Relaxed structures from a DFT study of Cl substituting for Ti at the coincidence interface of C54 TiSi2(001) with two sheets of graphene

They can include metastable forms and reference structures, such as a clean host or a free molecule. Learned potentials proposed many of the starting structures, and made any amorphous part.

A slab (C48ClSi42Ti20), relaxed in r2SCAN+rVV10 with the first 33 atoms held:
111
Lattice="7.103 4.1253 0 -7.1453 4.1253 0 0 0 32.85" pbc="T T F"
C 0.373 1.12 9.804
C -0.817 1.809 9.791
C 1.558 1.809 9.846
C -0.826 3.184 9.804
C 1.55 3.184 9.85
C 3.924 3.184 9.816
C -2.015 3.872 9.819
C 0.36 3.873 9.82
C 2.735 3.872 9.849
C 5.109 3.873 9.774
C -2.023 5.246 9.799
C 0.351 5.247 9.805
C 5.1 5.247 9.793
C -3.213 5.934 9.832
C -0.837 5.934 9.768
C -0.845 7.309 9.757
C 0.34 7.997 9.791
C -3.199 3.184 9.867
C -4.39 3.873 9.879
C -4.398 5.246 9.863
C 2.726 5.246 9.866
C 1.536 5.935 9.852
C 3.912 5.934 9.851
C 1.527 7.309 9.851
Ti 0.351 2.51 13.166
Si -1.908 3.836 13.214
Si 2.838 3.839 13.213
Si -4.543 5.298 13.215
Si 0.211 5.307 13.21
Si 4.976 5.291 13.208
Ti -2.051 6.631 13.166
Ti 2.7 6.632 13.16
Si 0.426 7.975 13.204
C 0.246 1.081 6.481
C -2.137 2.455 6.491
C 0.238 2.455 6.485
C 2.612 2.455 6.5
C -3.326 3.143 6.505
C -0.952 3.143 6.484
C 1.423 3.143 6.495
C 3.798 3.143 6.491
C -5.71 4.517 6.493
C -3.335 4.517 6.503
C -0.96 4.517 6.48
C 1.414 4.517 6.492
C 3.789 4.517 6.492
C 6.164 4.517 6.471
C -4.525 5.206 6.504
C -2.15 5.206 6.486
C 0.225 5.206 6.479
C 2.6 5.206 6.5
C 4.974 5.206 6.482
C -2.158 6.58 6.479
C 0.216 6.58 6.474
C 2.591 6.58 6.504
C -0.973 7.269 6.467
C 1.402 7.269 6.492
Si 1.556 1.844 15.324
Si -0.859 3.172 15.322
Si 3.889 3.172 15.322
Ti -3.226 4.57 15.274
Ti 1.525 4.571 15.278
Ti 6.274 4.569 15.287
Si -0.844 5.963 15.32
Si 3.91 5.966 15.314
Si 1.492 7.301 15.314
Si -0.805 1.828 17.448
Si -3.264 3.186 17.438
Ti -5.602 4.572 17.44
Ti -0.851 4.567 17.445
Ti 3.896 4.571 17.437
Si -3.196 5.952 17.448
Si 1.55 5.955 17.447
Si -0.89 7.307 17.444
Si 1.496 3.189 17.457
Si 5.115 3.874 19.534
Si 0.329 1.134 19.567
Ti -2.035 2.513 19.554
Ti 2.727 2.506 19.581
Si -4.376 3.914 19.562
Si 0.37 3.902 19.58
Si -2.079 5.222 19.569
Si 2.675 5.24 19.56
Ti 0.328 6.63 19.572
Si 5.09 5.193 21.623
Ti 0.342 2.517 21.717
Si -6.764 3.93 21.668
Si -2.013 3.906 21.715
Si 2.739 3.918 21.708
Si -4.436 5.225 21.737
Si 0.289 5.233 21.735
Ti -2.022 6.624 21.676
Ti 2.667 6.645 21.668
Si -2.991 1.958 23.619
Si 3.863 3.064 23.761
Ti 6.252 4.589 23.831
Si 1.342 7.314 23.824
Si 1.533 1.839 23.865
Si -0.833 3.214 23.895
Ti 1.573 4.581 23.874
Si -0.819 5.951 23.857
Ti -3.244 4.533 23.971
Si 2.798 6.453 25.534
Si 4.229 4.5 25.639
Si -0.677 1.962 25.982
Si 1.459 3.072 25.958
Ti -5.638 4.536 25.993
Ti -0.744 4.672 26.028
Si -3.378 6.152 26.064
Si -3.068 3.961 26.722
Cl 0.118 6.702 27.234

A slab (C48ClSi42Ti20), relaxed in r2SCAN+rVV10 with the first 33 atoms held:
111
Lattice="7.103 4.1253 0 -7.1453 4.1253 0 0 0 32.85" pbc="T T F"
C 0.373 1.12 9.804
C -0.817 1.809 9.791
C 1.558 1.809 9.846
C -0.826 3.184 9.804
C 1.55 3.184 9.85
C 3.924 3.184 9.816
C -2.015 3.872 9.819
C 0.36 3.873 9.82
C 2.735 3.872 9.849
C 5.109 3.873 9.774
C -2.023 5.246 9.799
C 0.351 5.247 9.805
C 5.1 5.247 9.793
C -3.213 5.934 9.832
C -0.837 5.934 9.768
C -0.845 7.309 9.757
C 0.34 7.997 9.791
C -3.199 3.184 9.867
C -4.39 3.873 9.879
C -4.398 5.246 9.863
C 2.726 5.246 9.866
C 1.536 5.935 9.852
C 3.912 5.934 9.851
C 1.527 7.309 9.851
Ti 0.351 2.51 13.166
Si -1.908 3.836 13.214
Si 2.838 3.839 13.213
Si -4.543 5.298 13.215
Si 0.211 5.307 13.21
Si 4.976 5.291 13.208
Ti -2.051 6.631 13.166
Ti 2.7 6.632 13.16
Si 0.426 7.975 13.204
C -0.86 0.516 6.474
C -2.049 1.205 6.487
C 0.326 1.205 6.484
C -4.432 2.579 6.51
C -2.057 2.579 6.495
C 0.317 2.579 6.488
C 2.692 2.579 6.505
C -5.622 3.267 6.496
C -3.247 3.267 6.51
C -0.872 3.267 6.486
C 1.502 3.267 6.499
C 3.877 3.267 6.496
C -5.63 4.641 6.497
C -3.255 4.641 6.507
C -0.881 4.641 6.482
C 1.494 4.641 6.497
C 3.869 4.641 6.498
C -4.445 5.33 6.508
C -2.07 5.33 6.488
C 0.304 5.33 6.482
C 2.679 5.33 6.507
C -2.079 6.704 6.481
C 0.296 6.704 6.478
C -0.893 7.392 6.47
Si 1.554 1.842 15.323
Si -0.861 3.169 15.323
Si 3.889 3.172 15.323
Ti -3.227 4.567 15.276
Ti 1.523 4.57 15.277
Ti 6.273 4.567 15.287
Si -0.843 5.966 15.322
Si 3.91 5.963 15.317
Si 1.49 7.299 15.315
Si -3.255 3.182 17.444
Si 1.492 3.187 17.449
Ti -5.602 4.569 17.439
Ti -0.849 4.568 17.44
Ti 3.9 4.569 17.445
Si -3.195 5.951 17.444
Si 1.551 5.955 17.447
Si -0.798 1.827 17.453
Si -0.899 7.307 17.453
Si 0.324 1.107 19.571
Ti -2.032 2.499 19.571
Ti 2.726 2.511 19.566
Si -4.377 3.907 19.56
Si 0.369 3.903 19.567
Si 5.121 3.901 19.57
Si -2.074 5.231 19.561
Si 2.674 5.235 19.561
Ti 0.327 6.633 19.58
Ti 0.346 2.507 21.685
Si -1.998 3.903 21.679
Si 2.739 3.918 21.7
Si -4.452 5.238 21.684
Si 0.313 5.244 21.723
Si 5.069 5.223 21.728
Ti -2.045 6.628 21.68
Ti 2.693 6.632 21.669
Si 0.335 8.025 21.725
Si 1.554 1.876 23.809
Si -3.178 1.986 23.8
Si 3.882 3.116 23.782
Si -0.825 3.162 23.811
Si -5.518 3.264 23.784
Si -0.892 5.912 23.802
Ti 6.272 4.539 23.921
Ti -3.2 4.602 23.854
Ti 1.542 4.62 23.87
Si 3.799 4.596 25.633
Si 0.47 6.536 25.639
Si -0.877 1.946 25.949
Si 1.332 3.127 25.9
Ti -0.954 4.496 25.938
Ti -5.672 4.668 25.946
Si -3.461 3.241 26.024
Si -3.49 5.911 25.975
Cl -2.077 5.852 27.717

A slab (C48ClSi42Ti20), relaxed in r2SCAN+rVV10 with the first 33 atoms held:
111
Lattice="7.103 4.1253 0 -7.1453 4.1253 0 0 0 32.85" pbc="T T F"
C 0.373 1.12 9.804
C -0.817 1.809 9.791
C 1.558 1.809 9.846
C -0.826 3.184 9.804
C 1.55 3.184 9.85
C 3.924 3.184 9.816
C -2.015 3.872 9.819
C 0.36 3.873 9.82
C 2.735 3.872 9.849
C 5.109 3.873 9.774
C -2.023 5.246 9.799
C 0.351 5.247 9.805
C 5.1 5.247 9.793
C -3.213 5.934 9.832
C -0.837 5.934 9.768
C -0.845 7.309 9.757
C 0.34 7.997 9.791
C -3.199 3.184 9.867
C -4.39 3.873 9.879
C -4.398 5.246 9.863
C 2.726 5.246 9.866
C 1.536 5.935 9.852
C 3.912 5.934 9.851
C 1.527 7.309 9.851
Ti 0.351 2.51 13.166
Si -1.908 3.836 13.214
Si 2.838 3.839 13.213
Si -4.543 5.298 13.215
Si 0.211 5.307 13.21
Si 4.976 5.291 13.208
Ti -2.051 6.631 13.166
Ti 2.7 6.632 13.16
Si 0.426 7.975 13.204
C 0.248 1.099 6.479
C -2.135 2.473 6.493
C 0.24 2.473 6.484
C 2.614 2.473 6.504
C -3.325 3.162 6.508
C -0.95 3.162 6.484
C 1.425 3.162 6.496
C 3.8 3.162 6.496
C -5.708 4.536 6.493
C -3.333 4.536 6.506
C -0.958 4.536 6.48
C 1.416 4.536 6.493
C 3.791 4.536 6.497
C 6.166 4.536 6.472
C -4.523 5.224 6.506
C -2.148 5.224 6.489
C 0.227 5.224 6.478
C 2.602 5.224 6.504
C 4.976 5.224 6.486
C -2.156 6.598 6.482
C 0.219 6.598 6.474
C 2.593 6.598 6.507
C -0.971 7.287 6.469
C 1.404 7.287 6.492
Si 1.553 1.843 15.321
Si -0.859 3.171 15.321
Si 3.892 3.176 15.322
Ti -3.225 4.569 15.278
Ti 1.523 4.573 15.276
Ti 6.275 4.569 15.284
Si -0.842 5.969 15.322
Si 3.91 5.965 15.316
Si 1.491 7.3 15.315
Si -0.796 1.828 17.45
Si -3.254 3.185 17.443
Si 1.492 3.191 17.448
Ti -5.601 4.57 17.437
Ti -0.851 4.569 17.436
Ti 3.9 4.572 17.446
Si -3.199 5.953 17.445
Si 1.552 5.957 17.447
Si -0.899 7.311 17.452
Si 0.324 1.106 19.566
Ti -2.029 2.497 19.563
Ti 2.723 2.516 19.564
Si -4.38 3.903 19.558
Si 0.373 3.907 19.565
Si 5.122 3.904 19.57
Si -2.073 5.235 19.557
Si 2.672 5.237 19.57
Ti 0.325 6.63 19.579
Ti 0.343 2.512 21.68
Si -1.988 3.898 21.667
Si 2.74 3.915 21.723
Si -4.454 5.248 21.663
Si 0.316 5.242 21.735
Si 5.057 5.229 21.726
Ti -2.039 6.628 21.675
Ti 2.701 6.636 21.681
Si 0.331 8.014 21.724
Si 1.532 1.862 23.792
Si -3.171 1.971 23.828
Si 3.896 3.051 23.813
Si -0.848 3.175 23.832
Si -5.531 3.258 23.793
Ti -3.232 4.564 23.795
Si -0.93 5.857 23.827
Ti 6.266 4.523 23.885
Ti 1.55 4.62 23.902
Si 0.313 6.643 25.631
Si 3.913 4.564 25.651
Si -0.764 1.897 25.897
Si 1.546 3.086 25.88
Ti -5.542 4.678 25.955
Si -3.128 5.822 26.038
Si -3.325 3.336 26.064
Ti -0.882 4.444 26.236
Cl -0.462 4.513 28.428

A slab (C48Si42Ti21), relaxed in r2SCAN+rVV10 with the first 33 atoms held:
111
Lattice="7.103 4.1253 0 -7.1453 4.1253 0 0 0 32.85" pbc="T T F"
C 0.373 1.12 9.804
C -0.817 1.809 9.791
C 1.558 1.809 9.846
C -0.826 3.184 9.804
C 1.55 3.184 9.85
C 3.924 3.184 9.816
C -2.015 3.872 9.819
C 0.36 3.873 9.82
C 2.735 3.872 9.849
C 5.109 3.873 9.774
C -2.023 5.246 9.799
C 0.351 5.247 9.805
C 5.1 5.247 9.793
C -3.213 5.934 9.832
C -0.837 5.934 9.768
C -0.845 7.309 9.757
C 0.34 7.997 9.791
C -3.199 3.184 9.867
C -4.39 3.873 9.879
C -4.398 5.246 9.863
C 2.726 5.246 9.866
C 1.536 5.935 9.852
C 3.912 5.934 9.851
C 1.527 7.309 9.851
Ti 0.351 2.51 13.166
Si -1.908 3.836 13.214
Si 2.838 3.839 13.213
Si -4.543 5.298 13.215
Si 0.211 5.307 13.21
Si 4.976 5.291 13.208
Ti -2.051 6.631 13.166
Ti 2.7 6.632 13.16
Si 0.426 7.975 13.204
C -0.832 0.515 6.472
C -2.022 1.204 6.485
C 0.353 1.204 6.483
C -4.405 2.578 6.512
C -2.03 2.578 6.494
C 0.345 2.578 6.488
C 2.719 2.578 6.507
C -5.595 3.266 6.498
C -3.22 3.266 6.51
C -0.845 3.266 6.485
C 1.53 3.266 6.501
C 3.904 3.266 6.496
C -5.603 4.64 6.499
C -3.228 4.64 6.508
C -0.853 4.64 6.481
C 1.521 4.64 6.499
C 3.896 4.64 6.498
C -4.418 5.329 6.511
C -2.043 5.329 6.488
C 0.332 5.329 6.483
C 2.706 5.329 6.508
C -2.051 6.703 6.481
C 0.323 6.703 6.478
C -0.866 7.391 6.469
Si 1.555 1.844 15.325
Si -0.86 3.171 15.324
Si 3.889 3.173 15.322
Ti -3.225 4.571 15.275
Ti 1.523 4.571 15.279
Ti 6.274 4.571 15.284
Si -0.842 5.968 15.322
Si 3.909 5.967 15.316
Si 1.491 7.302 15.316
Si -3.262 3.186 17.443
Ti -5.602 4.57 17.445
Ti -0.851 4.57 17.443
Ti 3.895 4.572 17.438
Si -3.198 5.954 17.446
Si 1.551 5.958 17.446
Si -0.801 1.826 17.451
Si 1.492 3.19 17.454
Si -0.9 7.313 17.45
Si 0.322 1.114 19.57
Ti -2.03 2.513 19.562
Ti 2.72 2.508 19.573
Si -4.375 3.914 19.569
Si 0.364 3.902 19.577
Si 5.119 3.912 19.552
Si -2.078 5.233 19.559
Si 2.675 5.238 19.562
Ti 0.326 6.63 19.575
Ti 0.333 2.502 21.694
Si -6.746 3.896 21.707
Si -2.008 3.908 21.712
Si 2.714 3.924 21.71
Si -4.454 5.236 21.73
Si 0.318 5.232 21.736
Si 5.022 5.244 21.693
Ti -2.038 6.643 21.651
Ti 2.685 6.633 21.675
Si 3.85 3.044 23.74
Si -3.182 1.94 23.787
Si -0.91 3.095 23.826
Si -5.522 3.259 23.838
Ti 6.253 4.508 23.795
Si -0.919 5.911 23.775
Si 1.534 1.896 23.866
Ti -3.237 4.566 23.916
Ti 1.542 4.599 23.944
Si 3.975 4.485 25.586
Si 0.172 6.809 25.657
Si -0.857 1.622 25.928
Ti -0.871 4.526 25.888
Ti -5.489 4.708 26.012
Si -3.175 6.069 26.042
Si 1.273 3.14 26.148
Si -3.137 3.79 26.736
Ti -0.767 2.977 27.845
